Relaxed surfaces of Ga8RhO12F3 (P-3)

Miller indices refer to the conventional cell with roughly a = 5.0 Å, c = 22.4 Å. A slab's termination, or an adsorbate's site, needn't be the most stable one. Unless it was free, the lattice is the bulk crystal's, which may come from another functional.

A (0001) slab (6 F, 16 Ga, 24 O and 2 Rh atoms), relaxed in r2SCAN+rVV10:
48
Lattice="5.0121 0 0 -2.5061 4.3406 0 0 0 34.3507" pbc="T T F"
F -0.649 1.363 7.186
F 1.65 3.097 7.186
F -1.001 4.221 7.186
Ga 0 2.894 7.998
Ga 0 0 8.435
O 0.721 1.559 9.341
O -1.517 2.937 9.341
O 0.796 4.185 9.341
Rh 2.506 1.447 10.307
Ga 0 2.894 10.71
O 1.75 0.088 11.641
O 4.061 1.471 11.641
O 1.708 2.781 11.641
Ga 0 0 12.421
Ga 2.506 1.447 13.054
O 3.495 0.001 13.846
O 0.76 1.314 13.846
O 3.264 3.026 13.846
Ga 0 2.894 14.648
Ga 0 0 15.258
O -0.761 1.578 16.064
O 1.52 2.893 16.064
O -0.759 4.211 16.064
Ga 2.506 1.447 16.876
Ga 0 2.894 17.475
O 3.265 0.13 18.286
O 0.986 1.448 18.286
O 3.267 2.763 18.286
Ga 0 0 19.093
Ga 2.506 1.447 19.703
O -0.758 1.315 20.505
O 1.747 3.027 20.505
O -0.989 4.34 20.505
Ga 0 2.894 21.297
Ga 0 0 21.93
O 0.798 1.56 22.71
O -1.555 2.869 22.71
O 0.756 4.252 22.71
Ga 2.506 1.447 23.641
Rh 0 2.894 24.044
O 1.71 0.155 25.01
O 4.023 1.403 25.01
O 1.785 2.782 25.01
Ga 0 0 25.916
Ga 2.506 1.447 26.353
F 3.508 0.119 27.165
F 0.856 1.243 27.165
F 3.155 2.978 27.165

A (0001) slab (12 F, 32 Ga, 48 O and 4 Rh atoms), relaxed in r2SCAN+rVV10 with the first 50 atoms held:
96
Lattice="5.0121 0 0 -2.5061 4.3406 0 0 0 56.7824" pbc="T T F"
Ga 2.506 1.447 16.876
Ga 0 2.894 17.474
O 3.265 0.13 18.29
O 0.987 1.448 18.29
O 3.267 2.762 18.29
Ga 0 0 19.1
Ga 2.506 1.447 19.708
O -0.758 1.314 20.515
O 1.747 3.027 20.515
O -0.989 4.34 20.515
Ga 0 2.894 21.311
Ga 0 0 21.942
O 0.797 1.562 22.727
O -1.552 2.87 22.727
O 0.755 4.25 22.727
Ga 2.506 1.447 23.661
Rh 0 2.894 24.065
O 1.712 0.155 25.032
O 4.022 1.405 25.032
O 1.784 2.781 25.032
Ga 0 0 25.932
Ga 2.506 1.447 26.384
F 3.496 0.096 27.181
F 0.841 1.265 27.181
F 3.181 2.98 27.181
F -0.675 1.361 29.602
F 1.665 3.076 29.602
F -0.99 4.245 29.602
Ga 0 2.894 30.399
Ga 0 0 30.85
O 0.722 1.56 31.751
O -1.516 2.935 31.751
O 0.794 4.186 31.751
Rh 2.506 1.447 32.717
Ga 0 2.894 33.121
O 1.751 0.091 34.055
O 4.058 1.471 34.055
O 1.709 2.779 34.055
Ga 0 0 34.84
Ga 2.506 1.447 35.472
O 3.495 0.001 36.267
O 0.759 1.313 36.267
O 3.264 3.027 36.267
Ga 0 2.894 37.074
Ga 0 0 37.683
O -0.761 1.578 38.493
O 1.519 2.893 38.493
O -0.759 4.21 38.493
Ga 2.506 1.447 39.308
Ga 0 2.894 39.906
F -0.649 1.363 7.186
F 1.65 3.097 7.186
F -1.001 4.221 7.186
Ga 0 2.894 7.998
Ga 0 0 8.435
O 0.721 1.559 9.341
O -1.517 2.937 9.341
O 0.796 4.185 9.341
Rh 2.506 1.447 10.307
Ga 0 2.894 10.71
O 1.75 0.088 11.641
O 4.061 1.471 11.641
O 1.708 2.781 11.641
Ga 0 0 12.421
Ga 2.506 1.447 13.054
O 3.495 0.001 13.846
O 0.76 1.314 13.846
O 3.264 3.026 13.846
Ga 0 2.894 14.648
Ga 0 0 15.258
O -0.761 1.578 16.064
O 1.52 2.893 16.064
O -0.759 4.211 16.064
O 3.265 0.13 40.718
O 0.986 1.448 40.718
O 3.267 2.763 40.718
Ga 0 0 41.525
Ga 2.506 1.447 42.135
O -0.758 1.315 42.937
O 1.747 3.027 42.937
O -0.989 4.34 42.937
Ga 0 2.894 43.729
Ga 0 0 44.361
O 0.798 1.56 45.141
O -1.555 2.869 45.141
O 0.756 4.252 45.141
Ga 2.506 1.447 46.073
Rh 0 2.894 46.476
O 1.71 0.155 47.442
O 4.023 1.403 47.442
O 1.785 2.782 47.442
Ga 0 0 48.348
Ga 2.506 1.447 48.785
F 3.508 0.119 49.596
F 0.856 1.243 49.596
F 3.155 2.978 49.596
